Relaxed structures from a DFT study of NH3 adsorbed on bare IrO2(110)

They can include metastable forms and reference structures, such as a clean host or a free molecule. Learned potentials proposed many of the starting structures, and made any amorphous part.

A slab (H3Ir36NO72), relaxed in r2SCAN+rVV10 with the first 36 atoms held:
112
Lattice="11.395 0 0 -4.3741 10.5221 0 0 0 26" pbc="T T F"
O 0 0 5
O 8.767 1.754 5
O 6.139 3.507 5
O 3.51 5.261 5
O 0.882 7.015 5
O -1.746 8.768 5
O 2.398 0.747 6.21
Ir 4.383 0.877 6.21
Ir 10.081 0.877 6.21
O 6.369 1.006 6.21
O -0.23 2.501 6.21
Ir 1.755 2.631 6.21
Ir 7.453 2.631 6.21
O 3.741 2.76 6.21
O 8.537 4.255 6.21
Ir -0.873 4.384 6.21
Ir 4.824 4.384 6.21
O 1.113 4.513 6.21
O 5.908 6.008 6.21
Ir 2.196 6.138 6.21
Ir 7.894 6.138 6.21
O -1.516 6.267 6.21
O 3.28 7.762 6.21
Ir -0.432 7.891 6.21
Ir 5.266 7.891 6.21
O 7.251 8.021 6.21
O 0.652 9.516 6.21
Ir -3.06 9.645 6.21
Ir 2.638 9.645 6.21
O 4.623 9.774 6.21
O 0 0 7.419
O 8.767 1.754 7.419
O 6.139 3.507 7.419
O 3.51 5.261 7.419
O 0.882 7.015 7.419
O -1.746 8.768 7.419
O 4.244 0.667 8.125
O 1.616 2.415 8.123
O -0.99 4.209 8.126
O 7.747 5.918 8.118
O 5.149 7.716 8.126
O 2.493 9.434 8.123
O 6.737 1.558 9.276
Ir 3.026 1.686 9.342
O 4.109 3.311 9.276
Ir 0.399 3.439 9.338
O 1.483 5.066 9.277
Ir 9.157 5.199 9.336
O -1.153 6.82 9.277
Ir 6.543 6.944 9.336
O 7.623 8.568 9.277
Ir 3.905 8.703 9.338
O 4.991 10.328 9.276
Ir 1.278 10.456 9.342
Ir 8.721 1.685 9.368
O -0.688 1.815 9.446
Ir 6.093 3.439 9.368
O 8.081 3.568 9.432
Ir 3.465 5.192 9.368
O 5.449 5.324 9.432
Ir 0.836 6.945 9.371
O 2.823 7.077 9.446
Ir -1.792 8.7 9.37
Ir 6.975 10.452 9.371
O 1.94 0.061 9.451
O 0.194 8.83 9.451
O -0.814 4.473 10.547
O 5.325 7.98 10.547
O 4.441 0.963 10.562
O 1.806 2.707 10.557
O 7.879 6.115 10.552
O 2.688 9.721 10.557
O 8.663 1.594 11.32
O 6.034 3.35 11.324
O 3.403 5.103 11.32
O 0.779 6.859 11.323
O -1.852 8.609 11.324
O 6.918 10.367 11.323
Ir -0.977 4.21 12.444
Ir 5.145 7.728 12.445
O 2.292 0.581 12.529
Ir 4.272 0.709 12.465
O -0.333 2.336 12.521
Ir 1.649 2.459 12.461
O 8.442 4.079 12.491
O 5.782 5.854 12.491
Ir 7.782 5.97 12.516
O 3.167 7.603 12.521
O 0.539 9.354 12.529
Ir 2.52 9.481 12.461
Ir 9.971 0.709 12.553
O 6.258 0.846 12.611
Ir 7.348 2.464 12.551
O 3.635 2.596 12.612
Ir 4.712 4.223 12.551
O 1.004 4.344 12.604
Ir 2.084 5.971 12.553
O -1.62 6.094 12.596
Ir -0.544 7.722 12.554
O 7.131 7.858 12.596
Ir -3.173 9.477 12.554
O 4.508 9.609 12.604
O 8.674 1.615 13.72
O 6.07 3.405 13.733
O 3.418 5.122 13.72
O 0.782 6.866 13.72
O -1.861 8.595 13.726
O 6.922 10.372 13.72
N 7.654 5.778 14.575
H 7.094 4.935 14.753
H 8.572 5.68 15.001
H 7.206 6.586 15

A slab (H3Ir36NO72), relaxed in r2SCAN+rVV10 with the first 36 atoms held:
112
Lattice="11.395 0 0 -4.3741 10.5221 0 0 0 26" pbc="T T F"
O 0 0 5
O 8.767 1.754 5
O 6.139 3.507 5
O 3.51 5.261 5
O 0.882 7.015 5
O -1.746 8.768 5
O 2.398 0.747 6.21
Ir 4.383 0.877 6.21
Ir 10.081 0.877 6.21
O 6.369 1.006 6.21
O -0.23 2.501 6.21
Ir 1.755 2.631 6.21
Ir 7.453 2.631 6.21
O 3.741 2.76 6.21
O 8.537 4.255 6.21
Ir -0.873 4.384 6.21
Ir 4.824 4.384 6.21
O 1.113 4.513 6.21
O 5.908 6.008 6.21
Ir 2.196 6.138 6.21
Ir 7.894 6.138 6.21
O -1.516 6.267 6.21
O 3.28 7.762 6.21
Ir -0.432 7.891 6.21
Ir 5.266 7.891 6.21
O 7.251 8.021 6.21
O 0.652 9.516 6.21
Ir -3.06 9.645 6.21
Ir 2.638 9.645 6.21
O 4.623 9.774 6.21
O 0 0 7.419
O 8.767 1.754 7.419
O 6.139 3.507 7.419
O 3.51 5.261 7.419
O 0.882 7.015 7.419
O -1.746 8.768 7.419
O 4.245 0.663 8.123
O 1.639 2.456 8.126
O -1.019 4.165 8.118
O 7.777 5.963 8.126
O 5.121 7.681 8.123
O 2.498 9.436 8.125
O 6.738 1.558 9.277
Ir 3.028 1.686 9.338
O 4.112 3.312 9.277
Ir 0.391 3.446 9.336
O 1.475 5.067 9.277
Ir 9.171 5.191 9.336
O -1.144 6.815 9.277
Ir 6.534 6.95 9.338
O 7.619 8.575 9.277
Ir 3.907 8.703 9.342
O 4.991 10.327 9.277
Ir 1.28 10.455 9.342
O 1.941 0.062 9.445
Ir 8.722 1.686 9.368
O -0.686 1.815 9.432
Ir 6.094 3.439 9.368
O 8.078 3.57 9.432
Ir 3.464 5.192 9.371
O 5.451 5.324 9.445
Ir 0.837 6.947 9.371
Ir -1.791 8.699 9.371
Ir 6.976 10.454 9.368
O 2.822 7.077 9.451
O 0.195 8.83 9.451
O 1.815 2.72 10.547
O 7.954 6.227 10.547
O 4.435 0.954 10.558
O -0.887 4.363 10.552
O 5.317 7.968 10.558
O 2.696 9.732 10.562
O 8.663 1.598 11.324
O 6.032 3.352 11.32
O 3.408 5.108 11.323
O 0.778 6.857 11.324
O -1.848 8.615 11.323
O 6.919 10.364 11.32
Ir 1.653 2.457 12.445
Ir 7.774 5.976 12.445
O 2.296 0.583 12.521
Ir 4.278 0.707 12.462
O -0.323 2.326 12.49
O 8.412 4.101 12.491
Ir -0.983 4.218 12.516
O 5.797 5.851 12.521
O 3.168 7.602 12.53
Ir 5.15 7.729 12.462
O 0.547 9.351 12.53
Ir 2.527 9.479 12.466
Ir 9.977 0.712 12.55
O 6.265 0.844 12.612
Ir 7.341 2.471 12.55
O 3.634 2.592 12.604
Ir 4.713 4.22 12.553
O 1.01 4.341 12.596
Ir 2.086 5.97 12.554
O -1.634 6.106 12.596
Ir -0.544 7.725 12.554
O 7.138 7.857 12.604
Ir -3.169 9.479 12.553
O 4.514 9.616 12.612
O 8.699 1.652 13.732
O 6.048 3.37 13.719
O 3.412 5.114 13.72
O 0.768 6.843 13.726
O -1.843 8.62 13.721
O 6.93 10.385 13.719
N -1.111 4.021 14.574
H 9.729 3.173 14.749
H -0.192 3.928 15.001
H -1.565 4.825 15.002

A slab (H3Ir36NO72), relaxed in r2SCAN+rVV10 with the first 36 atoms held:
112
Lattice="11.395 0 0 -4.3741 10.5221 0 0 0 26" pbc="T T F"
O 0 0 5
O 8.767 1.754 5
O 6.139 3.507 5
O 3.51 5.261 5
O 0.882 7.015 5
O -1.746 8.768 5
O 2.398 0.747 6.21
Ir 4.383 0.877 6.21
Ir 10.081 0.877 6.21
O 6.369 1.006 6.21
O -0.23 2.501 6.21
Ir 1.755 2.631 6.21
Ir 7.453 2.631 6.21
O 3.741 2.76 6.21
O 8.537 4.255 6.21
Ir -0.873 4.384 6.21
Ir 4.824 4.384 6.21
O 1.113 4.513 6.21
O 5.908 6.008 6.21
Ir 2.196 6.138 6.21
Ir 7.894 6.138 6.21
O -1.516 6.267 6.21
O 3.28 7.762 6.21
Ir -0.432 7.891 6.21
Ir 5.266 7.891 6.21
O 7.251 8.021 6.21
O 0.652 9.516 6.21
Ir -3.06 9.645 6.21
Ir 2.638 9.645 6.21
O 4.623 9.774 6.21
O 0 0 7.419
O 8.767 1.754 7.419
O 6.139 3.507 7.419
O 3.51 5.261 7.419
O 0.882 7.015 7.419
O -1.746 8.768 7.419
O 4.246 0.671 8.125
O 1.62 2.42 8.123
O -0.986 4.215 8.126
O 7.751 5.923 8.118
O 5.153 7.722 8.126
O 2.495 9.439 8.123
O 6.74 1.562 9.28
Ir 3.028 1.69 9.342
O 4.111 3.315 9.28
Ir 0.402 3.442 9.338
O 1.485 5.069 9.282
Ir 9.158 5.201 9.336
O -1.152 6.823 9.283
Ir 6.543 6.946 9.336
O 7.625 8.57 9.283
Ir 3.907 8.707 9.338
O 4.993 10.332 9.282
Ir 1.28 10.459 9.342
O 1.943 0.064 9.448
Ir 8.724 1.688 9.368
O -0.685 1.819 9.442
Ir 6.096 3.442 9.368
O 8.083 3.57 9.428
Ir 3.467 5.196 9.368
O 5.45 5.326 9.428
Ir 0.838 6.949 9.371
O 2.824 7.08 9.442
Ir -1.789 8.704 9.371
O 0.196 8.834 9.448
Ir 6.978 10.456 9.371
O -0.814 4.471 10.547
O 5.324 7.979 10.546
O 4.444 0.967 10.562
O 1.807 2.708 10.558
O 7.868 6.099 10.553
O 2.689 9.723 10.558
O 8.671 1.608 11.322
O 6.042 3.363 11.324
O 3.413 5.116 11.322
O 0.788 6.872 11.324
O -1.843 8.623 11.326
O 6.925 10.38 11.324
Ir -0.97 4.221 12.446
Ir 5.152 7.74 12.446
O 2.3 0.592 12.539
Ir 4.279 0.721 12.467
O -0.327 2.347 12.529
Ir 1.656 2.47 12.463
O 8.449 4.095 12.513
O 5.794 5.867 12.513
Ir 7.794 5.988 12.518
O 3.175 7.614 12.529
O 0.546 9.366 12.539
Ir 2.527 9.492 12.463
Ir 9.976 0.721 12.555
O 6.266 0.857 12.605
Ir 7.352 2.478 12.553
O 3.642 2.607 12.605
Ir 4.723 4.233 12.553
O 1.012 4.355 12.599
Ir 2.092 5.981 12.555
O -1.607 6.107 12.578
Ir -0.533 7.733 12.554
O 7.138 7.875 12.578
Ir -3.167 9.49 12.554
O 4.515 9.621 12.599
O 8.68 1.627 13.722
O 6.067 3.399 13.726
O 3.427 5.132 13.722
O 0.789 6.875 13.721
O -1.869 8.583 13.732
O 6.928 10.383 13.721
N 7.775 5.96 14.588
H 8.134 5.076 14.944
H 6.828 6.058 14.947
H 8.351 6.732 14.928

A slab (H3Ir36NO72), relaxed in rev-vdW-DF2 with the first 36 atoms held:
112
Lattice="11.4679 0 0 -4.4021 10.5894 0 0 0 26.1664" pbc="T T F"
O 0 0 5.032
O 8.823 1.765 5.032
O 6.178 3.529 5.032
O 3.533 5.295 5.032
O 0.888 7.06 5.032
O -1.757 8.824 5.032
O 2.413 0.752 6.25
Ir 4.411 0.883 6.25
Ir 10.146 0.883 6.25
O 6.41 1.012 6.25
O -0.232 2.517 6.25
Ir 1.766 2.648 6.25
Ir 7.501 2.648 6.25
O 3.765 2.778 6.25
O 8.592 4.282 6.25
Ir -0.879 4.412 6.25
Ir 4.855 4.412 6.25
O 1.12 4.542 6.25
O 5.946 6.046 6.25
Ir 2.21 6.177 6.25
Ir 7.944 6.177 6.25
O -1.526 6.307 6.25
O 3.301 7.812 6.25
Ir -0.435 7.941 6.25
Ir 5.3 7.941 6.25
O 7.297 8.072 6.25
O 0.656 9.577 6.25
Ir -3.08 9.707 6.25
Ir 2.655 9.707 6.25
O 4.653 9.837 6.25
O 0 0 7.467
O 8.823 1.765 7.467
O 6.178 3.529 7.467
O 3.533 5.295 7.467
O 0.888 7.06 7.467
O -1.757 8.824 7.467
O 4.247 0.636 8.191
O 1.604 2.398 8.189
O -1.038 4.18 8.193
O 7.776 5.924 8.186
O 5.146 7.706 8.193
O 2.487 9.461 8.189
O 6.768 1.551 9.323
O 4.124 3.315 9.323
O 1.48 5.08 9.323
O -1.171 6.846 9.324
O 7.659 8.606 9.324
O 5.011 10.376 9.323
Ir 3.033 1.679 9.409
Ir 8.765 1.678 9.43
Ir 0.389 3.443 9.405
Ir 6.12 3.443 9.431
Ir 3.475 5.208 9.43
Ir 9.206 5.214 9.405
Ir 0.829 6.972 9.434
Ir 6.57 6.973 9.405
Ir -1.815 8.738 9.433
Ir 3.918 8.74 9.405
Ir 1.274 10.505 9.409
Ir 7.008 10.502 9.434
O 1.94 0.043 9.534
O -0.704 1.808 9.53
O 8.119 3.572 9.515
O 5.471 5.338 9.515
O 2.827 7.103 9.53
O 0.182 8.868 9.534
O 4.462 0.957 10.634
O 1.813 2.715 10.63
O -0.825 4.489 10.618
O 7.928 6.152 10.632
O 5.349 8.021 10.619
O 2.699 9.776 10.63
O 8.7 1.574 11.398
O 6.052 3.341 11.4
O 3.404 5.108 11.398
O 0.765 6.877 11.402
O -1.881 8.638 11.402
O 6.944 10.406 11.402
Ir -1.002 4.205 12.54
Ir 5.155 7.749 12.541
O 2.29 0.56 12.642
Ir 4.279 0.684 12.563
Ir 10.015 0.684 12.641
O -0.351 2.325 12.634
Ir 1.64 2.445 12.56
Ir 7.374 2.449 12.635
O 8.48 4.077 12.583
Ir 4.72 4.22 12.635
O 5.799 5.866 12.584
Ir 2.077 5.981 12.641
Ir 7.812 5.979 12.604
O 3.17 7.628 12.634
Ir -0.567 7.743 12.641
O 0.526 9.389 12.642
Ir -3.213 9.509 12.641
Ir 2.516 9.512 12.56
O 6.276 0.818 12.717
O 3.637 2.579 12.717
O 0.988 4.338 12.711
O -1.651 6.099 12.696
O 7.153 7.876 12.696
O 4.514 9.637 12.712
O 8.71 1.599 13.812
O 6.093 3.402 13.824
O 3.422 5.127 13.812
O 0.766 6.879 13.815
O -1.894 8.62 13.819
O 6.946 10.408 13.815
N 7.669 5.766 14.669
H 7.096 4.915 14.832
H 8.592 5.654 15.103
H 7.217 6.579 15.104

A slab (H3Ir36NO72), relaxed in vdW-DF2 with the first 36 atoms held:
112
Lattice="11.7722 0 0 -4.5189 10.8703 0 0 0 26.8606" pbc="T T F"
O 0 0 5.165
O 9.057 1.812 5.165
O 6.342 3.623 5.165
O 3.626 5.435 5.165
O 0.911 7.247 5.165
O -1.804 9.058 5.165
O 2.477 0.772 6.416
Ir 4.528 0.906 6.416
Ir 10.415 0.906 6.416
O 6.58 1.039 6.416
O -0.238 2.584 6.416
Ir 1.813 2.718 6.416
Ir 7.7 2.718 6.416
O 3.865 2.851 6.416
O 8.82 4.396 6.416
Ir -0.902 4.529 6.416
Ir 4.984 4.529 6.416
O 1.15 4.662 6.416
O 6.104 6.207 6.416
Ir 2.269 6.341 6.416
Ir 8.155 6.341 6.416
O -1.566 6.474 6.416
O 3.389 8.019 6.416
Ir -0.446 8.152 6.416
Ir 5.44 8.152 6.416
O 7.491 8.287 6.416
O 0.674 9.831 6.416
Ir -3.161 9.964 6.416
Ir 2.725 9.964 6.416
O 4.776 10.098 6.416
O 0 0 7.665
O 9.057 1.812 7.665
O 6.342 3.623 7.665
O 3.626 5.435 7.665
O 0.911 7.247 7.665
O -1.804 9.058 7.665
O 4.391 0.699 8.415
O 1.677 2.507 8.413
O -1.035 4.338 8.418
O 8.013 6.127 8.413
O 5.315 7.956 8.418
O 2.584 9.758 8.413
O 6.963 1.613 9.6
O 4.248 3.425 9.6
O 1.534 5.237 9.6
O -1.188 7.05 9.603
O 7.877 8.856 9.602
O 5.159 10.673 9.6
Ir 3.13 1.747 9.668
Ir 9.014 1.746 9.687
Ir 0.415 3.558 9.664
Ir 6.299 3.558 9.688
Ir 3.583 5.37 9.687
Ir 9.466 5.377 9.667
Ir 0.868 7.182 9.69
Ir 6.763 7.181 9.667
Ir -1.847 8.994 9.69
Ir 4.038 8.995 9.664
Ir 1.324 10.807 9.668
Ir 7.21 10.805 9.69
O 2.009 0.07 9.77
O -0.706 1.881 9.766
O 8.351 3.691 9.755
O 5.634 5.505 9.754
O 2.92 7.317 9.766
O 0.205 9.129 9.77
O 4.581 0.984 10.93
O 1.862 2.788 10.926
O -0.846 4.606 10.916
O 8.145 6.325 10.931
O 5.49 8.233 10.915
O 2.771 10.036 10.926
O 8.965 1.667 11.71
O 6.247 3.48 11.713
O 3.529 5.294 11.71
O 0.822 7.112 11.713
O -1.894 8.922 11.713
O 7.164 10.735 11.713
Ir 4.431 0.758 12.919
Ir 1.721 2.566 12.915
Ir -0.99 4.373 12.894
Ir 5.33 8.01 12.894
Ir 2.622 9.82 12.915
O 2.389 0.63 13.01
Ir 10.318 0.757 12.996
O -0.323 2.442 13.002
Ir 7.606 2.569 12.99
O 8.744 4.238 12.955
Ir 4.883 4.386 12.99
O 5.989 6.077 12.954
Ir 2.17 6.194 12.997
Ir 8.058 6.193 12.956
O -1.654 6.316 13.045
O 3.292 7.885 13.003
Ir -0.543 8.005 12.995
O 7.38 8.143 13.045
O 0.578 9.694 13.01
Ir -3.26 9.817 12.995
O 6.48 0.894 13.072
O 3.77 2.702 13.073
O 1.052 4.508 13.067
O 4.672 9.948 13.067
O 8.975 1.691 14.19
O 6.289 3.543 14.201
O 3.547 5.313 14.19
O 0.821 7.113 14.192
O -1.91 8.898 14.197
O 7.165 10.735 14.191
N 7.948 6.032 15.091
H 7.389 5.197 15.308
H 8.876 5.941 15.507
H 7.505 6.854 15.503

A slab (H3Ir36NO72), relaxed in RPBE with the first 36 atoms held:
112
Lattice="11.5876 0 0 -4.448 10.6999 0 0 0 26.4394" pbc="T T F"
O 0 0 5.085
O 8.915 1.784 5.085
O 6.243 3.566 5.085
O 3.569 5.35 5.085
O 0.897 7.134 5.085
O -1.776 8.916 5.085
O 2.438 0.76 6.315
Ir 4.457 0.892 6.315
Ir 10.251 0.892 6.315
O 6.477 1.023 6.315
O -0.234 2.543 6.315
Ir 1.785 2.675 6.315
Ir 7.579 2.675 6.315
O 3.804 2.807 6.315
O 8.681 4.327 6.315
Ir -0.888 4.458 6.315
Ir 4.905 4.458 6.315
O 1.132 4.589 6.315
O 6.008 6.109 6.315
Ir 2.233 6.242 6.315
Ir 8.027 6.242 6.315
O -1.542 6.373 6.315
O 3.335 7.893 6.315
Ir -0.439 8.024 6.315
Ir 5.355 8.024 6.315
O 7.373 8.157 6.315
O 0.663 9.677 6.315
Ir -3.112 9.808 6.315
Ir 2.683 9.808 6.315
O 4.701 9.939 6.315
O 0 0 7.544
O 8.915 1.784 7.544
O 6.243 3.566 7.544
O 3.569 5.35 7.544
O 0.897 7.134 7.544
O -1.776 8.916 7.544
O 4.34 0.716 8.278
O 1.668 2.495 8.276
O -0.997 4.304 8.281
O 7.903 6.055 8.278
O 5.254 7.864 8.281
O 2.561 9.631 8.276
O 6.868 1.61 9.469
Ir 3.094 1.741 9.513
Ir 8.886 1.74 9.538
O 4.196 3.393 9.469
Ir 0.422 3.523 9.509
Ir 6.213 3.523 9.539
O 1.524 5.177 9.469
Ir 3.541 5.306 9.538
Ir 9.329 5.314 9.515
O -1.155 6.961 9.472
Ir 0.867 7.09 9.541
Ir 6.671 7.087 9.515
O 7.769 8.739 9.472
Ir -1.804 8.874 9.541
Ir 3.988 8.875 9.508
O 5.092 10.528 9.469
Ir 1.317 10.658 9.513
Ir 7.111 10.656 9.541
O 1.99 0.088 9.601
O -0.683 1.871 9.596
O 8.232 3.653 9.588
O 5.558 5.437 9.588
O 2.887 7.221 9.596
O 0.214 9.005 9.601
O -0.826 4.544 10.741
O 5.41 8.115 10.741
O 4.518 0.983 10.755
O 1.839 2.755 10.751
O 8.024 6.237 10.765
O 2.735 9.889 10.751
O 8.853 1.685 11.536
O 6.177 3.469 11.539
O 3.503 5.255 11.536
O 0.837 7.042 11.538
O -1.836 8.826 11.539
O 7.079 10.609 11.538
Ir 4.39 0.79 12.708
Ir 1.721 2.57 12.704
Ir -0.947 4.349 12.686
Ir 5.277 7.928 12.686
Ir 2.61 9.709 12.704
O 2.381 0.667 12.816
Ir 10.185 0.79 12.798
O -0.289 2.45 12.81
Ir 7.516 2.572 12.793
O 8.636 4.218 12.776
Ir 4.836 4.361 12.793
O 5.925 6.027 12.776
Ir 2.165 6.141 12.798
Ir 7.96 6.14 12.77
O -1.6 6.259 12.848
O 3.271 7.807 12.81
Ir -0.505 7.924 12.796
O 7.29 8.059 12.848
O 0.6 9.588 12.816
Ir -3.179 9.709 12.796
O 6.405 0.92 12.871
O 3.736 2.7 12.871
O 1.061 4.479 12.867
O 4.625 9.832 12.867
O 8.86 1.702 13.975
O 6.212 3.52 13.985
O 3.516 5.268 13.975
O 0.837 7.046 13.976
O -1.848 8.808 13.98
O 7.082 10.611 13.976
N 7.885 6.028 14.874
H 7.332 5.199 15.13
H 8.823 5.949 15.277
H 7.452 6.863 15.277
